Relaxed structures: SnAl2O4

One point defect at a time was put into SnAl2O4: O vacancy (site 1 of 3); Cu interstitial. The perfect cell has 42 atoms. Its lattice was held, and the atoms relaxed.

SnAl2O4 (Ama2), relaxed in r2SCAN+D3(BJ):
{"group": "Ama2", "cell": {"a": 8.278, "b": 9.341, "c": 5.009}, "sites": [["Al", "8c", 0.0533, 0.3293, 0.5006], ["O", "4a", 0, 0, 0.9003], ["O", "4b", 0.25, 0.3158, 0.3594], ["O", "8c", 0.0665, 0.3042, 0.8487], ["Sn", "4b", 0.25, 0.4526, 0.0224]]}

A neutral O vacancy (site 1 of 3) in SnAl2O4 (Ama2), 42-atom cell, relaxed in HSE06:
41
Lattice="-8.3325 0 0 0 4.7111 7.57 0 4.7111 -7.57" pbc="T T T"
Sn -6.238 4.198 -5.007
Sn -2.094 5.225 -5.007
O -0.616 2.063 -3.287
O -7.717 7.359 -3.287
O -6.329 3.094 -3.206
O -2.004 6.328 -3.206
O -4.166 4.711 -3.009
Al -4.667 3.131 -2.529
Al -7.979 3.349 -2.49
Al -0.353 6.074 -2.49
Al -3.666 6.291 -2.529
O -4.737 2.847 -0.782
O -7.793 2.876 -0.769
O -0.54 6.547 -0.769
O -3.595 6.575 -0.782
O -2.087 1.743 -0.706
O -6.245 7.679 -0.706
Al -3.73 1.607 -0.019
Al -0.437 1.612 -0.018
Al -7.895 7.811 -0.018
Al -4.603 7.816 -0.019
Sn -6.254 4.206 0.112
Sn -2.078 5.216 0.112
O -3.611 1.872 1.732
O -0.558 1.879 1.728
O -7.775 7.543 1.728
O -4.722 7.55 1.732
O -6.252 2.979 1.838
O -2.081 6.443 1.838
O -4.166 4.711 2.042
O 0 4.711 2.25
Al -4.603 3.111 2.522
Al -3.729 6.311 2.522
Al -7.889 3.074 2.571
Al -0.443 6.349 2.571
O -4.644 2.837 4.265
O -3.689 6.585 4.265
Sn -6.267 4.135 5.109
Sn -2.065 5.287 5.109
O -4.166 4.711 7.103
O 0 4.711 7.103

A neutral O vacancy (site 1 of 3) in SnAl2O4 (Ama2), 42-atom cell, relaxed in PBEsol:
41
Lattice="-8.3237 0 0 0 4.669 7.547 0 4.669 -7.547" pbc="T T T"
Sn -6.214 4.24 -4.965
Sn -2.109 5.098 -4.965
O -6.327 3.057 -3.195
O -1.997 6.281 -3.195
O -4.162 4.669 -3.094
Al -4.664 3.099 -2.523
Al -7.974 3.323 -2.479
Al -0.349 6.015 -2.479
Al -3.659 6.239 -2.523
O -4.721 2.873 -0.766
O -3.603 6.465 -0.766
O -2.084 1.746 -0.703
O -7.783 2.887 -0.746
O -0.541 6.451 -0.746
O -6.24 7.592 -0.703
Al -3.727 1.603 -0.024
Al -0.434 1.603 -0.019
Al -7.889 7.735 -0.019
Al -4.596 7.735 -0.024
Sn -6.251 4.247 0.151
Sn -2.072 5.091 0.151
O -3.617 1.813 1.739
O -0.549 1.809 1.739
O -7.775 7.528 1.739
O -4.707 7.525 1.739
O -6.245 2.931 1.835
O -2.079 6.406 1.835
O -4.162 4.669 1.966
O 0 4.669 2.167
Al -4.599 3.076 2.516
Al -3.725 6.262 2.516
Al -7.883 3.032 2.565
Al -0.441 6.306 2.565
O -7.713 2.657 4.29
O -4.625 2.855 4.269
O -3.698 6.483 4.269
O -0.611 6.681 4.29
Sn -6.264 4.173 5.124
Sn -2.06 5.165 5.124
O -4.162 4.669 7.005
O 0 4.669 6.993

A neutral O vacancy (site 1 of 3) in SnAl2O4 (Ama2), 42-atom cell, relaxed in r2SCAN:
41
Lattice="-8.3107 0 0 0 4.6996 7.5497 0 4.6996 -7.5497" pbc="T T T"
Sn -6.218 4.214 -4.991
Sn -2.092 5.185 -4.991
O -0.614 2.045 -3.27
O -7.696 7.355 -3.27
O -6.314 3.083 -3.203
O -1.997 6.316 -3.203
O -4.155 4.7 -3.021
Al -4.655 3.121 -2.522
Al -7.96 3.341 -2.484
Al -0.351 6.058 -2.484
Al -3.655 6.278 -2.522
O -7.766 2.88 -0.761
O -4.727 2.853 -0.773
O -3.584 6.546 -0.773
O -0.544 6.519 -0.761
O -2.081 1.742 -0.709
O -6.229 7.657 -0.709
Al -3.721 1.607 -0.02
Al -0.434 1.612 -0.019
Al -7.877 7.788 -0.019
Al -4.59 7.793 -0.02
Sn -6.237 4.224 0.122
Sn -2.074 5.175 0.122
O -3.599 1.858 1.733
O -0.56 1.863 1.728
O -7.751 7.536 1.728
O -4.711 7.541 1.733
O -6.235 2.968 1.831
O -2.075 6.432 1.831
O -4.155 4.7 2.023
O 0 4.7 2.223
Al -4.591 3.1 2.518
Al -3.72 6.299 2.518
Al -7.87 3.062 2.565
Al -0.44 6.337 2.565
O -4.634 2.841 4.262
O -3.677 6.558 4.262
Sn -6.253 4.155 5.101
Sn -2.058 5.244 5.101
O -4.155 4.7 7.067
O 0 4.7 7.064

A neutral O vacancy (site 1 of 3) in SnAl2O4 (Ama2), 42-atom cell, relaxed in r2SCAN+D3(BJ):
41
Lattice="-8.2776 0 0 0 4.6704 7.5137 0 4.6704 -7.5137" pbc="T T T"
Sn -6.189 4.219 -4.96
Sn -2.088 5.122 -4.96
O -0.614 2.021 -3.246
O -6.291 3.063 -3.191
O -1.986 6.278 -3.191
O -7.663 7.32 -3.246
O -4.139 4.67 -3.036
Al -4.638 3.099 -2.51
Al -7.931 3.323 -2.471
Al -0.346 6.018 -2.471
Al -3.639 6.242 -2.51
O -4.708 2.853 -0.763
O -3.57 6.488 -0.763
O -2.073 1.733 -0.71
O -7.731 2.874 -0.749
O -0.546 6.466 -0.749
O -6.205 7.608 -0.71
Al -3.706 1.601 -0.021
Al -0.431 1.604 -0.02
Al -7.846 7.736 -0.02
Al -4.571 7.74 -0.021
Sn -6.213 4.228 0.133
Sn -2.065 5.112 0.133
O -3.585 1.831 1.731
O -0.558 1.834 1.727
O -7.72 7.507 1.727
O -4.693 7.51 1.731
O -6.211 2.946 1.819
O -2.067 6.395 1.819
O -4.139 4.67 1.99
O 0 4.67 2.189
Al -4.572 3.078 2.507
Al -3.705 6.263 2.507
Al -7.84 3.038 2.553
Al -0.438 6.303 2.553
O -4.614 2.839 4.25
O -3.664 6.501 4.25
Sn -6.229 4.161 5.085
Sn -2.048 5.18 5.085
O -4.139 4.67 7.009
O 0 4.67 7.002

A neutral Cu interstitial in SnAl2O4 (Ama2), 42-atom cell, spin-polarized, relaxed in HSE06:
43
Lattice="-8.3325 0 0 0 4.7111 7.57 0 4.7111 -7.57" pbc="T T T"
Sn -6.249 4.188 -4.943
Sn -2.083 5.17 -4.92
O -6.249 2.995 -3.198
O -2.083 6.441 -3.216
O -4.138 4.704 -2.992
O -0.029 4.704 -2.992
Al -7.899 3.104 -2.514
Al -4.599 3.104 -2.514
Al -3.736 6.318 -2.527
Al -0.43 6.318 -2.527
O -7.79 2.85 -0.77
O -4.709 2.85 -0.77
O -3.622 6.602 -0.786
O -0.544 6.602 -0.786
O -2.083 1.766 -0.658
O -6.249 7.651 -0.686
Al -3.707 1.608 0.011
Al -0.46 1.608 0.011
Sn -2.083 5.268 0.024
Al -7.877 7.818 0.029
Al -4.622 7.818 0.029
Sn -6.249 4.198 0.073
O -3.6 1.888 1.773
O -0.567 1.888 1.773
O -6.249 2.958 1.801
O -2.083 6.514 1.76
O -7.778 7.527 1.768
O -4.721 7.527 1.768
O -8.313 4.7 2.04
O -4.186 4.7 2.04
Al -7.849 3.093 2.542
Al -4.65 3.093 2.542
Al -3.696 6.302 2.534
Al -0.47 6.302 2.534
Cu -2.083 3.907 2.716
O -7.752 2.836 4.282
O -4.747 2.836 4.282
O -3.62 6.568 4.276
O -0.546 6.568 4.276
Sn -2.083 5.14 5.079
Sn -6.249 4.239 5.221
O -8.245 4.732 7.174
O -4.254 4.732 7.174

A neutral Cu interstitial in SnAl2O4 (Ama2), 42-atom cell, spin-polarized, relaxed in PBEsol:
43
Lattice="-8.3237 0 0 0 4.669 7.547 0 4.669 -7.547" pbc="T T T"
Sn -6.243 4.225 -4.941
Sn -2.081 5.009 -4.836
O -2.081 6.496 -3.252
O -6.243 3.027 -3.177
O -4.036 4.663 -3.064
O -0.126 4.663 -3.064
Al -7.901 3.099 -2.504
Al -4.584 3.099 -2.504
Al -3.714 6.287 -2.512
Al -0.448 6.287 -2.512
O -7.807 2.88 -0.755
O -4.679 2.88 -0.755
O -3.618 6.483 -0.76
O -0.544 6.483 -0.76
O -2.081 1.745 -0.688
O -6.243 7.573 -0.676
Al -3.711 1.601 0.009
Al -0.451 1.601 0.009
Al -7.88 7.735 0.018
Al -4.605 7.735 0.018
Sn -2.081 5.067 0.112
Sn -6.243 4.263 0.151
O -3.602 1.824 1.775
O -0.559 1.824 1.775
O -6.243 2.858 1.777
O -2.081 6.448 1.775
O -7.79 7.519 1.774
O -4.696 7.519 1.774
O -8.192 4.684 1.962
O -4.294 4.684 1.962
Al -7.837 3.053 2.529
Al -4.648 3.053 2.529
Al -3.705 6.24 2.521
Al -0.457 6.24 2.521
Cu -2.081 3.698 2.86
O -7.737 2.842 4.285
O -4.749 2.842 4.285
O -3.629 6.481 4.274
O -0.533 6.481 4.274
Sn -2.081 5.095 5.098
Sn -6.243 4.279 5.234
O -8.256 4.684 7.048
O -4.229 4.684 7.048

A neutral Cu interstitial in SnAl2O4 (Ama2), 42-atom cell, spin-polarized, relaxed in r2SCAN:
43
Lattice="-8.3107 0 0 0 4.6996 7.5497 0 4.6996 -7.5497" pbc="T T T"
Sn -6.233 4.21 -4.926
Sn -2.078 5.135 -4.9
O -6.233 2.99 -3.194
O -2.078 6.435 -3.212
O -4.12 4.691 -3.003
O -0.035 4.691 -3.003
Al -7.879 3.096 -2.506
Al -4.587 3.096 -2.506
Al -3.724 6.304 -2.514
Al -0.431 6.304 -2.514
O -7.769 2.855 -0.761
O -4.697 2.855 -0.761
O -3.611 6.568 -0.772
O -0.545 6.568 -0.772
O -2.078 1.75 -0.675
O -6.233 7.627 -0.691
Al -3.7 1.605 0.008
Al -0.456 1.605 0.008
Sn -2.078 5.21 0.041
Al -7.857 7.793 0.028
Al -4.61 7.793 0.028
Sn -6.233 4.218 0.084
O -3.587 1.875 1.77
O -0.569 1.875 1.77
O -6.233 2.946 1.793
O -2.078 6.501 1.755
O -7.754 7.525 1.77
O -4.712 7.525 1.77
O -8.28 4.695 2.024
O -4.186 4.695 2.024
Al -7.831 3.083 2.538
Al -4.635 3.083 2.538
Al -3.689 6.295 2.527
Al -0.466 6.295 2.527
Cu -2.078 3.897 2.712
O -7.727 2.834 4.28
O -4.739 2.834 4.28
O -3.605 6.544 4.272
O -0.55 6.544 4.272
Sn -2.078 5.11 5.069
Sn -6.233 4.251 5.209
O -8.223 4.719 7.131
O -4.243 4.719 7.131

A neutral Cu interstitial in SnAl2O4 (Ama2), 42-atom cell, spin-polarized, relaxed in r2SCAN+D3(BJ):
43
Lattice="-8.2776 0 0 0 4.6704 7.5137 0 4.6704 -7.5137" pbc="T T T"
Sn -6.208 4.212 -4.907
Sn -2.069 5.055 -4.851
O -6.208 2.994 -3.177
O -2.069 6.43 -3.216
O -4.069 4.662 -3.017
O -0.07 4.662 -3.017
Al -7.853 3.083 -2.493
Al -4.564 3.083 -2.493
Al -3.705 6.275 -2.502
Al -0.434 6.275 -2.502
O -7.747 2.861 -0.751
O -4.67 2.861 -0.751
O -3.593 6.51 -0.76
O -0.546 6.51 -0.76
O -2.069 1.736 -0.687
O -6.208 7.582 -0.687
Al -3.686 1.603 0.01
Al -0.453 1.603 0.01
Al -7.829 7.743 0.026
Al -4.587 7.743 0.026
Sn -6.208 4.234 0.11
Sn -2.069 5.13 0.064
O -3.562 1.859 1.768
O -0.577 1.859 1.768
O -6.208 2.887 1.763
O -2.069 6.444 1.752
O -7.73 7.501 1.77
O -4.687 7.501 1.77
O -8.182 4.678 1.988
O -4.235 4.678 1.988
Al -7.789 3.06 2.522
Al -4.627 3.06 2.522
Al -3.683 6.248 2.513
Al -0.456 6.248 2.513
Cu -2.069 3.773 2.741
O -7.691 2.83 4.265
O -4.726 2.83 4.265
O -3.594 6.489 4.257
O -0.545 6.489 4.257
Sn -2.069 5.071 5.053
Sn -6.208 4.261 5.196
O -8.193 4.692 7.073
O -4.223 4.692 7.073
